Relaxed crystal structures

Zr2CoNiGeSb (R3m), relaxed in r2SCAN:
{"group": "R3m", "cell": {"a": 4.217, "c": 20.688}, "sites": [["Zr", "3a", 0, 0, 0], ["Zr", "3a", 0, 0, 0.5068], ["Co", "3a", 0, 0, 0.1295], ["Ni", "3a", 0, 0, 0.628], ["Ge", "3a", 0, 0, 0.252], ["Sb", "3a", 0, 0, 0.7546]]}

Zr2Co2GeTe (R3m), relaxed in r2SCAN:
{"group": "R3m", "cell": {"a": 4.197, "c": 20.724}, "sites": [["Zr", "3a", 0, 0, 0], ["Zr", "3a", 0, 0, 0.5131], ["Co", "3a", 0, 0, 0.1326], ["Co", "3a", 0, 0, 0.6303], ["Ge", "3a", 0, 0, 0.2568], ["Te", "3a", 0, 0, 0.7562]]}

Zr2CoCuGe2 (I-42d), relaxed in r2SCAN:
{"group": "I-42d", "cell": {"a": 5.895, "c": 11.744}, "sites": [["Cu", "4a", 0, 0, 0], ["Co", "4b", 0, 0, 0.5], ["Ge", "8d", 0.2556, 0.25, 0.125], ["Zr", "8d", 0.7392, 0.25, 0.125]]}

Zr4Ni4GaGe2As (I-42m), relaxed in r2SCAN:
{"group": "I-42m", "cell": {"a": 5.855, "c": 11.735}, "sites": [["Ga", "2a", 0, 0, 0], ["As", "2b", 0, 0, 0.5], ["Ge", "4d", 0, 0.5, 0.25], ["Ni", "8i", 0.254, 0.254, 0.1255], ["Zr", "4c", 0, 0.5, 0], ["Zr", "4e", 0, 0, 0.2454]]}

Zr4Ni4GaGe2P (I-42m), relaxed in r2SCAN:
{"group": "I-42m", "cell": {"a": 5.821, "c": 11.675}, "sites": [["Ga", "2a", 0, 0, 0], ["P", "2b", 0, 0, 0.5], ["Ge", "4d", 0, 0.5, 0.25], ["Ni", "8i", 0.2586, 0.2586, 0.1235], ["Zr", "4c", 0, 0.5, 0], ["Zr", "4e", 0, 0, 0.2459]]}

Zr4Ni4GaGe2As (R3m), relaxed in r2SCAN:
{"group": "R3m", "cell": {"a": 4.149, "c": 40.582}, "sites": [["Zr", "3a", 0, 0, 0.0015], ["Zr", "3a", 0, 0, 0.2489], ["Zr", "3a", 0, 0, 0.4998], ["Zr", "3a", 0, 0, 0.7521], ["Ni", "3a", 0, 0, 0.0616], ["Ni", "3a", 0, 0, 0.3123], ["Ni", "3a", 0, 0, 0.5639], ["Ni", "3a", 0, 0, 0.814], ["Ga", "3a", 0, 0, 0.126], ["Ge", "3a", 0, 0, 0.3764], ["As", "3a", 0, 0, 0.625], ["Ge", "3a", 0, 0, 0.8747]]}

Zr2CoNiGeSb (P21/m), relaxed in r2SCAN:
{"group": "P2_1/m", "cell": {"a": 6.686, "b": 4.067, "c": 7.393, "beta": 90.5}, "sites": [["Zr", "2e", 0.0104, 0.25, 0.7165], ["Zr", "2e", 0.4946, 0.25, 0.8131], ["Co", "2e", 0.1363, 0.25, 0.0612], ["Ni", "2e", 0.6826, 0.25, 0.4082], ["Ge", "2e", 0.7731, 0.25, 0.0925], ["Sb", "2e", 0.2853, 0.25, 0.3966]]}

Zr2CoNiGeSb (I212121), relaxed in r2SCAN:
{"group": "I2_12_12_1", "cell": {"a": 5.976, "b": 5.976, "c": 11.925}, "sites": [["Zr", "4c", 0, 0.25, 0.3676], ["Zr", "4c", 0, 0.25, 0.8787], ["Co", "4a", 0.2459, 0, 0.25], ["Ni", "4b", 0.25, 0.4951, 0], ["Ge", "4c", 0, 0.25, 0.1264], ["Sb", "4c", 0, 0.25, 0.6259]]}
